Relaxed structures from a DFT study of an SnS-type monolayer of SnTe; at +4% strain along the zigzag axis with the other axis held

They can include metastable forms, forms that only their symmetry keeps from distorting, and reference structures, such as a clean host or a free molecule. Many lattices were held, and may come from another functional.

A free-standing sheet (2 Sn and 2 Te atoms), relaxed in r2SCAN+rVV10:
4
Lattice="4.6051 0 0 0 4.6805 0 0 0 18" pbc="T T F"
Te 0.058 0.008 7.527
Sn 2.635 2.331 7.64
Sn 0.333 4.673 10.402
Te 2.361 2.348 10.514

A free-standing sheet (2 Sn and 2 Te atoms), relaxed in r2SCAN+rVV10:
4
Lattice="4.6051 0 0 0 4.6805 0 0 0 18" pbc="T T F"
Te 0.195 0 7.486
Sn 2.496 2.34 7.642
Sn 0.197 0 10.358
Te 2.498 2.34 10.514

A free-standing sheet (2 Sn and 2 Te atoms), relaxed in r2SCAN+rVV10:
4
Lattice="4.6051 0 0 0 4.6805 0 0 0 18" pbc="T T F"
Te 0.195 4.527 7.515
Sn 2.498 2.494 7.608
Sn 0.195 0.154 10.392
Te 2.498 2.186 10.485

A free-standing sheet (2 Sn and 2 Te atoms), relaxed in r2SCAN+rVV10 while held at one point of the path of reversal:
4
Lattice="4.6051 0 0 0 4.6805 0 0 0 18" pbc="T T F"
Te 0.195 4.527 7.532
Sn 2.498 2.493 7.634
Sn 0.195 0.155 10.408
Te 2.498 2.187 10.509

A free-standing sheet (2 Sn and 2 Te atoms), relaxed in r2SCAN:
4
Lattice="4.6895 0 0 0 4.6852 0 0 0 18" pbc="T T F"
Te 0.199 0 7.492
Sn 2.544 2.343 7.638
Sn 0.199 0 10.362
Te 2.544 2.343 10.508

A free-standing sheet (2 Sn and 2 Te atoms), relaxed in r2SCAN:
4
Lattice="4.6895 0 0 0 4.6852 0 0 0 18" pbc="T T F"
Te 0.028 0.002 7.546
Sn 2.714 2.339 7.624
Sn 0.369 0 10.417
Te 2.373 2.344 10.496

A free-standing sheet (2 Sn and 2 Te atoms), relaxed in r2SCAN:
4
Lattice="4.6895 0 0 0 4.6852 0 0 0 18" pbc="T T F"
Te 0.227 0 7.502
Sn 2.369 2.343 7.618
Sn 0.373 0 10.382
Te 2.515 2.343 10.498

A free-standing sheet (2 Sn and 2 Te atoms), relaxed in r2SCAN:
4
Lattice="4.6895 0 0 0 4.6852 0 0 0 18" pbc="T T F"
Te 0.199 4.515 7.525
Sn 2.544 2.513 7.602
Sn 0.199 0.17 10.398
Te 2.544 2.173 10.475

A free-standing sheet (2 Sn and 2 Te atoms), relaxed in r2SCAN while held at one point of the path of reversal:
4
Lattice="4.6895 0 0 0 4.6852 0 0 0 18" pbc="T T F"
Te 0.199 4.514 7.546
Sn 2.544 2.512 7.624
Sn 0.198 0.171 10.417
Te 2.544 2.173 10.496

A free-standing sheet (2 Sn and 2 Te atoms), relaxed in PBEsol:
4
Lattice="4.4731 0 0 0 4.6521 0 0 0 18" pbc="T T F"
Te 0.189 0.099 7.481
Sn 2.426 2.228 7.683
Sn 0.191 4.551 10.359
Te 2.426 2.426 10.56

A free-standing sheet (2 Sn and 2 Te atoms), relaxed in PBEsol:
4
Lattice="4.4731 0 0 0 4.6521 0 0 0 18" pbc="T T F"
Te 0.19 0 7.453
Sn 2.427 2.326 7.672
Sn 0.189 0 10.328
Te 2.426 2.326 10.547

A free-standing sheet (2 Sn and 2 Te atoms), relaxed in LDA:
4
Lattice="4.4359 0 0 0 4.6134 0 0 0 18" pbc="T T F"
Te 0.187 0.097 7.495
Sn 2.406 2.211 7.685
Sn 0.189 4.515 10.357
Te 2.406 2.404 10.546

A free-standing sheet (2 Sn and 2 Te atoms), relaxed in LDA:
4
Lattice="4.4359 0 0 0 4.6134 0 0 0 18" pbc="T T F"
Te 0.188 0 7.467
Sn 2.406 2.307 7.673
Sn 0.188 0 10.327
Te 2.406 2.307 10.533

A free-standing sheet (2 Sn and 2 Te atoms), relaxed in LDA:
4
Lattice="4.4359 0 0 0 4.6134 0 0 0 18" pbc="T T F"
Te 0.188 4.517 7.475
Sn 2.406 2.404 7.664
Sn 0.188 0.097 10.336
Te 2.406 2.21 10.525
